Relaxed surfaces of BiSb3Al4 (I-42m)

Miller indices refer to the conventional cell with roughly a = 6.2 Å, c = 12.4 Å. A slab's termination, or an adsorbate's site, needn't be the most stable one. Unless it was free, the lattice is the bulk crystal's, which may come from another functional.

A (110) slab (12 Al, 3 Bi and 9 Sb atoms), relaxed in r2SCAN+rVV10 with the first 8 atoms held:
24
Lattice="7.5841 0 0 -2.4998 7.1603 0 0 0 25.4764" pbc="T T F"
Sb 0 0 11.621
Al -0.029 2.665 11.621
Bi 2.542 3.58 11.621
Al 2.559 6.309 11.621
Sb 3.792 0 13.816
Sb -1.25 3.58 13.816
Al -1.223 6.254 13.777
Al 3.819 2.673 13.855
Bi -2.318 7.031 6.908
Sb 2.674 3.487 6.986
Al 0.387 2.438 7.79
Al 2.91 5.991 7.79
Al 3.772 2.707 9.304
Al -1.287 6.299 9.374
Sb 3.75 0.028 9.455
Sb 6.293 3.611 9.455
Bi 7.539 0.032 15.987
Sb 2.509 3.604 16.005
Al -0.032 2.768 16.08
Al 2.461 6.278 16.08
Al 4.179 2.418 17.666
Al -0.849 5.988 17.7
Sb -1.094 3.461 18.443
Sb 1.456 7.053 18.443

A (102) slab (20 Al, 5 Bi and 15 Sb atoms), relaxed in r2SCAN+rVV10:
40
Lattice="6.2097 0 0 0 17.527 0 0 0 23.2912" pbc="T T F"
Bi 3.223 2.154 6.925
Sb 3.181 6.519 7.037
Sb 3.198 10.933 7.021
Sb 3.158 15.269 7.027
Al 1.875 4.354 7.802
Al 1.95 8.734 7.787
Al 1.9 13.085 7.821
Al 1.91 17.467 7.81
Al 4.526 15.294 9.329
Al 4.495 2.134 9.386
Al 4.468 6.477 9.387
Bi 6.037 8.724 9.445
Al 4.451 10.96 9.392
Sb 6.053 4.319 9.483
Sb 6.054 13.102 9.472
Sb 6.057 17.484 9.455
Sb 2.993 2.14 11.629
Al 1.451 4.339 11.633
Sb 3.005 6.527 11.646
Bi 3.03 15.29 11.646
Al 1.4 17.502 11.635
Al 1.451 8.714 11.658
Sb 2.993 10.913 11.662
Al 1.4 13.079 11.656
Bi 6.037 4.329 13.846
Sb 6.053 8.735 13.808
Sb 6.057 13.096 13.836
Sb 6.054 17.478 13.819
Al 4.451 2.093 13.899
Al 4.468 6.577 13.905
Al 4.495 10.919 13.905
Al 4.526 15.287 13.962
Al 1.95 4.32 15.504
Al 1.875 8.7 15.489
Al 1.91 13.114 15.481
Al 1.9 17.495 15.47
Sb 3.198 2.121 16.27
Sb 3.181 6.534 16.254
Sb 3.158 15.311 16.265
Bi 3.223 10.9 16.367

A (211) slab (16 Al, 4 Bi and 12 Sb atoms), relaxed in r2SCAN+rVV10 with the first 12 atoms held:
32
Lattice="7.5841 0 0 -0.0424 11.6033 0 0 0 24.9431" pbc="T T F"
Bi 2.5 6.628 10.617
Al 7.513 7.475 10.963
Sb 1.25 2.483 11.294
Al 6.319 3.337 11.601
Sb 7.542 9.942 11.972
Al 5.016 10.73 12.294
Sb 6.292 5.797 12.649
Al 3.777 6.622 13.029
Bi 5.042 1.652 13.327
Al 2.471 2.499 13.673
Sb 3.75 9.111 14.004
Al 1.235 9.965 14.311
Sb 1.06 3.509 7.194
Bi 0.341 0.601 7.567
Al 6.676 4.909 8.233
Sb 6.647 7.569 8.374
Al 5.537 0.892 8.772
Sb 4.856 3.366 9.307
Al 4.296 8.197 9.344
Al 2.297 4.088 9.507
Sb 3.772 10.767 9.863
Al 1.189 0.052 10.204
Sb 2.428 5.017 14.637
Al 7.462 5.857 15.082
Sb 1.205 0.814 15.288
Al 6.342 1.742 15.899
Al 5.49 9.575 15.978
Al 4.084 3.849 16.328
Bi 0.243 8.299 16.296
Al 3.359 1.394 16.678
Sb 6.56 4.202 16.97
Sb 5.248 11.567 17.66

A (312) slab (24 Al, 6 Bi and 18 Sb atoms), relaxed in r2SCAN+rVV10 with the first 16 atoms held:
48
Lattice="7.5841 0 0 -2.5846 16.7988 0 0 0 24.3252" pbc="T T F"
Sb 1.25 1.904 10.973
Bi 2.5 6.104 10.973
Sb 3.75 10.304 10.973
Sb 5 14.503 10.973
Al 6.319 2.698 11.414
Al 2.474 15.229 11.418
Al -0.071 6.884 11.452
Al 1.235 11.056 11.481
Bi 5.042 0.757 12.845
Sb 6.292 4.956 12.845
Sb -0.042 9.156 12.845
Sb 1.208 13.356 12.845
Al 2.471 1.537 13.323
Al 5.016 9.882 13.29
Al -1.308 14.149 13.285
Al 3.777 5.709 13.352
Sb 2.379 7.628 7.02
Bi 4.933 16.085 6.964
Sb 1.535 4.815 7.074
Sb 4.056 13.207 7.055
Al 5.466 0.515 8.207
Al 6.782 4.946 8.236
Al 0.385 8.843 8.184
Al 1.718 13.378 8.184
Sb 5.078 3.039 8.999
Bi -0.025 11.43 9.001
Sb 6.09 7.302 9.162
Sb 1.028 15.716 9.154
Al 2.454 3.848 9.46
Al 3.529 8.069 9.458
Al 4.881 12.308 9.491
Al -1.546 16.435 9.528
Sb 2.424 3.805 14.662
Sb 3.678 8.052 14.659
Bi 4.924 12.204 14.679
Sb -1.401 16.453 14.667
Al 6.237 0.395 15.331
Al -0.071 4.6 15.312
Al 1.129 8.818 15.267
Al 2.379 13.05 15.338
Al 4.552 4.129 16.203
Al 5.278 6.626 16.222
Al 0.21 15.047 16.238
Al -0.489 12.543 16.267
Sb 6.53 2.587 16.814
Sb 1.48 10.973 16.807
Bi 0.246 6.838 16.943
Sb 2.703 15.246 16.867

A (102) slab with N added as an adsorbate (16 Al, 4 Bi, 1 N and 12 Sb atoms, net moment 1 μB), relaxed in RPBE with the first 16 atoms held:
33
Lattice="6.3264 0 0 0 17.9016 0 0 0 21.2466" pbc="T T F"
Bi 3.213 2.256 5.654
Sb 3.193 11.224 5.732
Sb 3.188 6.711 5.754
Sb 3.174 15.652 5.764
Al 1.895 4.509 6.631
Al 1.964 8.973 6.59
Al 1.921 13.422 6.638
Al 1.929 17.888 6.638
Al 4.563 2.242 8.125
Al 4.519 6.672 8.131
Al 4.51 11.249 8.114
Al 4.586 15.676 8.096
Sb 6.155 0.013 8.323
Bi 6.145 8.964 8.318
Sb 6.151 13.436 8.329
Sb 6.149 4.475 8.352
Sb 3.021 11.231 10.414
Bi 2.969 15.692 10.421
Sb 2.874 2.343 10.455
Sb 3.114 6.761 10.452
Al 1.322 0.081 10.631
Al 1.51 8.98 10.628
Al 1.356 13.398 10.625
Al 1.308 4.711 10.658
N 0.14 5.311 11.943
Al 5.441 6.819 11.873
Al 5.114 11.159 12.108
Al 5.118 15.538 12.132
Al 4.837 1.962 12.283
Sb 0.152 9.014 12.987
Sb 0.051 13.345 13.017
Sb 6.321 17.766 13.007
Bi 5.779 4.179 13.723

A (102) slab with N added as an adsorbate (16 Al, 4 Bi, 1 N and 12 Sb atoms, net moment 0.4 μB), relaxed in RPBE with the first 16 atoms held:
33
Lattice="6.3264 0 0 0 17.9016 0 0 0 21.2466" pbc="T T F"
Bi 3.213 2.256 5.654
Sb 3.193 11.224 5.732
Sb 3.188 6.711 5.754
Sb 3.174 15.652 5.764
Al 1.895 4.509 6.631
Al 1.964 8.973 6.59
Al 1.921 13.422 6.638
Al 1.929 17.888 6.638
Al 4.563 2.242 8.125
Al 4.519 6.672 8.131
Al 4.51 11.249 8.114
Al 4.586 15.676 8.096
Sb 6.155 0.013 8.323
Bi 6.145 8.964 8.318
Sb 6.151 13.436 8.329
Sb 6.149 4.475 8.352
Sb 3.033 2.372 10.44
Sb 3.039 11.158 10.43
Bi 3.036 15.701 10.45
Sb 3.033 6.589 10.468
Al 1.404 0.131 10.613
Al 1.385 13.379 10.625
Al 1.246 4.484 10.658
Al 1.476 8.879 10.654
N 6.092 4.473 11.841
Al 5.181 11.051 12.107
Al 5.132 2.781 12.166
Al 5.154 6.183 12.158
Al 5.237 15.815 12.153
Sb 0.055 0.3 12.914
Sb 0.032 8.692 12.9
Sb 0.047 13.405 12.972
Bi 5.593 4.485 14.284

A (102) slab with N added as an adsorbate (16 Al, 4 Bi, 1 N and 12 Sb atoms, net moment 0.4 μB), relaxed in RPBE with the first 16 atoms held:
33
Lattice="6.3264 0 0 0 17.9016 0 0 0 21.2466" pbc="T T F"
Bi 3.213 2.256 5.654
Sb 3.193 11.224 5.732
Sb 3.188 6.711 5.754
Sb 3.174 15.652 5.764
Al 1.895 4.509 6.631
Al 1.964 8.973 6.59
Al 1.921 13.422 6.638
Al 1.929 17.888 6.638
Al 4.563 2.242 8.125
Al 4.519 6.672 8.131
Al 4.51 11.249 8.114
Al 4.586 15.676 8.096
Sb 6.155 0.013 8.323
Bi 6.145 8.964 8.318
Sb 6.151 13.436 8.329
Sb 6.149 4.475 8.352
Sb 3.035 2.28 10.409
Bi 3.035 15.638 10.45
Sb 3.033 6.838 10.464
Sb 3.039 11.09 10.456
Al 1.384 0.058 10.613
Al 1.446 4.55 10.62
Al 1.391 13.319 10.627
Al 1.276 8.969 10.683
N 6.105 8.992 11.847
Al 5.147 2.341 12.121
Al 5.138 7.29 12.166
Al 5.137 10.693 12.177
Al 5.226 15.512 12.159
Sb 0.057 13.149 12.935
Sb 0.043 0.007 12.963
Bi 0.062 4.743 13.011
Sb 5.589 8.988 14.173

A (102) slab (16 Al, 4 Bi and 12 Sb atoms), relaxed in RPBE with the first 16 atoms held:
32
Lattice="6.3264 0 0 0 17.9016 0 0 0 21.2466" pbc="T T F"
Bi 3.213 2.256 5.654
Sb 3.193 11.224 5.732
Sb 3.188 6.711 5.754
Sb 3.174 15.652 5.764
Al 1.895 4.509 6.631
Al 1.964 8.973 6.59
Al 1.921 13.422 6.638
Al 1.929 17.888 6.638
Al 4.563 2.242 8.125
Al 4.519 6.672 8.131
Al 4.51 11.249 8.114
Al 4.586 15.676 8.096
Sb 6.155 0.013 8.323
Bi 6.145 8.964 8.318
Sb 6.151 13.436 8.329
Sb 6.149 4.475 8.352
Sb 2.987 2.257 10.396
Sb 2.992 6.718 10.423
Sb 2.988 11.197 10.417
Bi 2.981 15.671 10.428
Al 1.357 0.059 10.612
Al 1.4 4.49 10.619
Al 1.427 8.957 10.644
Al 1.35 13.386 10.629
Al 5.055 2.22 12.124
Al 5.09 6.748 12.113
Al 5.086 11.214 12.105
Al 5.125 15.661 12.159
Sb 0.026 0.018 12.986
Sb 0.013 8.985 12.97
Sb 0.029 13.412 13.009
Bi 0.048 4.478 13.093
